Relaxed crystal structures

Li2BC3N3 (Pmmn), relaxed in r2SCAN:
{"group": "Pmmn", "origin": 2, "cell": {"a": 10.075, "b": 3.644, "c": 7.152}, "sites": [["B", "2a", 0.25, 0.25, 0.6235], ["C", "2a", 0.25, 0.25, 0.414], ["N", "2a", 0.25, 0.25, 0.2501], ["C", "4f", 0.3744, 0.25, 0.7338], ["N", "4f", 0.4703, 0.25, 0.8296], ["Li", "4f", 0.4316, 0.25, 0.1233]]}

Ba2BC2N2(CN) (Cm), relaxed in r2SCAN:
{"group": "Cm", "cell": {"a": 8.01, "b": 5.327, "c": 7.745, "beta": 92.61}, "sites": [["B", "2a", 0, 0, 0], ["C", "2a", 0.1559, 0, 0.0889], ["N", "2a", 0.293, 0, 0.165], ["C", "2a", 0.8402, 0, 0.919], ["N", "2a", 0.7019, 0, 0.8462], ["Ba", "2a", 0.6355, 0, 0.2356], ["Ba", "2a", 0.3611, 0, 0.773], ["C", "2a", 0.0556, 0, 0.5389], ["N", "2a", 0.9237, 0, 0.467]]}

Ca2BC2N2(CN) (Cm), relaxed in r2SCAN:
{"group": "Cm", "cell": {"a": 6.101, "b": 4.913, "c": 9.424, "beta": 94.49}, "sites": [["B", "2a", 0, 0, 0], ["C", "2a", 0.1695, 0, 0.1088], ["N", "2a", 0.3114, 0, 0.2082], ["C", "2a", 0.8358, 0, 0.8884], ["N", "2a", 0.6982, 0, 0.7858], ["Ca", "2a", 0.7041, 0, 0.2343], ["Ca", "2a", 0.3035, 0, 0.7763], ["C", "2a", 0.0665, 0, 0.5441], ["N", "2a", 0.9615, 0, 0.4355]]}

Sr2BC2N2(CN) (Cm), relaxed in r2SCAN:
{"group": "Cm", "cell": {"a": 7.592, "b": 5.153, "c": 7.506, "beta": 93.91}, "sites": [["B", "2a", 0, 0, 0], ["C", "2a", 0.1636, 0, 0.0967], ["N", "2a", 0.3091, 0, 0.1775], ["C", "2a", 0.8333, 0, 0.9093], ["N", "2a", 0.6867, 0, 0.8313], ["Sr", "2a", 0.6491, 0, 0.2277], ["Sr", "2a", 0.3493, 0, 0.7788], ["C", "2a", 0.0584, 0, 0.5417], ["N", "2a", 0.9193, 0, 0.4642]]}

Sr2BC2N2(CN) (Cm), relaxed in HSE06:
{"group": "Cm", "cell": {"a": 7.46, "b": 5.241, "c": 7.877, "beta": 95.18}, "sites": [["B", "2a", 0, 0, 0], ["C", "2a", 0.1665, 0, 0.0971], ["N", "2a", 0.3139, 0, 0.1766], ["C", "2a", 0.831, 0, 0.9072], ["N", "2a", 0.6828, 0, 0.8296], ["Sr", "2a", 0.6598, 0, 0.2171], ["Sr", "2a", 0.3396, 0, 0.7885], ["C", "2a", 0.0568, 0, 0.5438], ["N", "2a", 0.9219, 0, 0.457]]}

Sr2BC2N2(CN) (C2), relaxed in r2SCAN:
{"group": "C2", "cell": {"a": 7.366, "b": 5.141, "c": 7.345, "beta": 91.51}, "sites": [["Sr", "4c", 0.1477, 0, 0.2437], ["B", "2a", 0, 0.5039, 0], ["C", "2b", 0, 0.577, 0.5], ["C", "4c", 0.1635, 0.5008, 0.0999], ["N", "2b", 0, 0.3492, 0.5], ["N", "4c", 0.1932, 0.0002, 0.8124]]}

Sr2BC2N2(CN) (P1), relaxed in r2SCAN:
{"group": "P1", "cell": {"a": 4.023, "b": 5.06, "c": 8.031, "alpha": 97.79, "beta": 92.9, "gamma": 104.12}, "sites": [["Sr", "1a", 0, 0, 0], ["Sr", "1a", 0.0947, 0.4841, 0.5683], ["B", "1a", 0.5474, 0.2434, 0.7858], ["C", "1a", 0.4568, 0.463, 0.8831], ["C", "1a", 0.6332, 0.2112, 0.2426], ["C", "1a", 0.6376, 0.0235, 0.6886], ["N", "1a", 0.3651, 0.6519, 0.9624], ["N", "1a", 0.4507, 0.2824, 0.3378], ["N", "1a", 0.7297, 0.8343, 0.6099]]}

Ca2BC2N2(CN) (P1), relaxed in r2SCAN:
{"group": "P1", "cell": {"a": 3.648, "b": 5.107, "c": 7.767, "alpha": 97.48, "beta": 91.74, "gamma": 100.96}, "sites": [["Ca", "1a", 0, 0, 0], ["Ca", "1a", 0.096, 0.4887, 0.5775], ["B", "1a", 0.548, 0.2481, 0.7929], ["C", "1a", 0.4675, 0.4764, 0.8943], ["C", "1a", 0.6426, 0.2095, 0.2444], ["C", "1a", 0.6285, 0.0183, 0.6934], ["N", "1a", 0.3877, 0.6761, 0.9754], ["N", "1a", 0.4798, 0.3027, 0.3559], ["N", "1a", 0.7114, 0.8177, 0.6148]]}

LaBC2N2 (C2/m), relaxed in r2SCAN:
{"group": "C2/m", "cell": {"a": 7.564, "b": 4.3, "c": 5.578, "beta": 98.31}, "sites": [["B", "2a", 0, 0, 0], ["La", "2d", 0, 0.5, 0.5], ["C", "4i", 0.1125, 0, 0.8236], ["N", "4i", 0.1964, 0, 0.6506]]}

Sr2BC2N2(CN) (Pm), relaxed in r2SCAN:
{"group": "Pm", "cell": {"a": 3.643, "b": 3.525, "c": 12.283, "beta": 99.69}, "sites": [["B", "1a", 0, 0, 0], ["N", "1a", 0.0826, 0, 0.1112], ["N", "1a", 0.9172, 0, 0.8895], ["Sr", "1b", 0.6126, 0.5, 0.1703], ["Sr", "1b", 0.3839, 0.5, 0.8227], ["N", "1a", 0.744, 0, 0.3447], ["C", "1a", 0.8916, 0, 0.4371], ["C", "1a", 0.0611, 0, 0.5428], ["C", "1a", 0.2139, 0, 0.6408]]}

Sr2BC2N2(CN) (R3m), relaxed in r2SCAN:
{"group": "R3m", "cell": {"a": 4.026, "c": 34.925}, "sites": [["C", "3a", 0, 0, 0], ["N", "3a", 0, 0, 0.0351], ["N", "3a", 0, 0, 0.9646], ["Sr", "3a", 0, 0, 0.7394], ["Sr", "3a", 0, 0, 0.2635], ["N", "3a", 0, 0, 0.4407], ["B", "3a", 0, 0, 0.4773], ["C", "3a", 0, 0, 0.5195], ["C", "3a", 0, 0, 0.5548]]}

Sr2BC2N2(CN) (P21/m), relaxed in r2SCAN:
{"group": "P2_1/m", "cell": {"a": 5.378, "b": 3.979, "c": 15.115, "beta": 113.89}, "sites": [["B", "2e", 0.7517, 0.25, 0.2029], ["C", "2e", 1.0387, 0.25, 0.2476], ["N", "2e", 0.2866, 0.25, 0.2803], ["C", "2e", 0.4971, 0.25, 0.123], ["N", "2e", 0.2642, 0.25, 0.0603], ["Sr", "2e", 0.3494, 0.25, 0.6377], ["Sr", "2e", -0.0374, 0.25, 0.8812], ["N", "2e", 0.7929, 0.25, 0.4906], ["C", "2e", 0.7195, 0.25, 0.5536]]}

Sr2BC2N2(CN) (P21/m), relaxed in r2SCAN:
{"group": "P2_1/m", "cell": {"a": 5.409, "b": 3.961, "c": 14.426, "beta": 108.68}, "sites": [["B", "2e", 0.6964, 0.25, 0.2043], ["C", "2e", 0.9692, 0.25, 0.2509], ["N", "2e", 0.2068, 0.25, 0.2853], ["C", "2e", 0.4622, 0.25, 0.1248], ["N", "2e", 0.2463, 0.25, 0.062], ["Sr", "2e", 0.4394, 0.25, 0.6362], ["Sr", "2e", -0.0007, 0.25, 0.8804], ["N", "2e", 0.7022, 0.25, 0.4947], ["C", "2e", 0.905, 0.25, 0.5563]]}

Sr2BC2N2(CN) (P-1), relaxed in r2SCAN:
{"group": "P-1", "cell": {"a": 4.551, "b": 7.246, "c": 8.551, "alpha": 97.83, "beta": 96.36, "gamma": 94.55}, "sites": [["Sr", "2i", 0.166, 0.7837, 0.1063], ["Sr", "2i", 0.3113, 0.272, 0.442], ["B", "2i", 0.7074, 0.462, 0.1962], ["C", "2i", 0.9573, 0.5375, 0.3056], ["N", "2i", 0.1711, 0.6211, 0.394], ["C", "2i", 0.4907, 0.3075, 0.1393], ["N", "2i", 0.3117, 0.1744, 0.0858], ["C", "2i", 0.648, 0.9476, 0.3017], ["N", "2i", 0.8951, 0.0109, 0.3306]]}
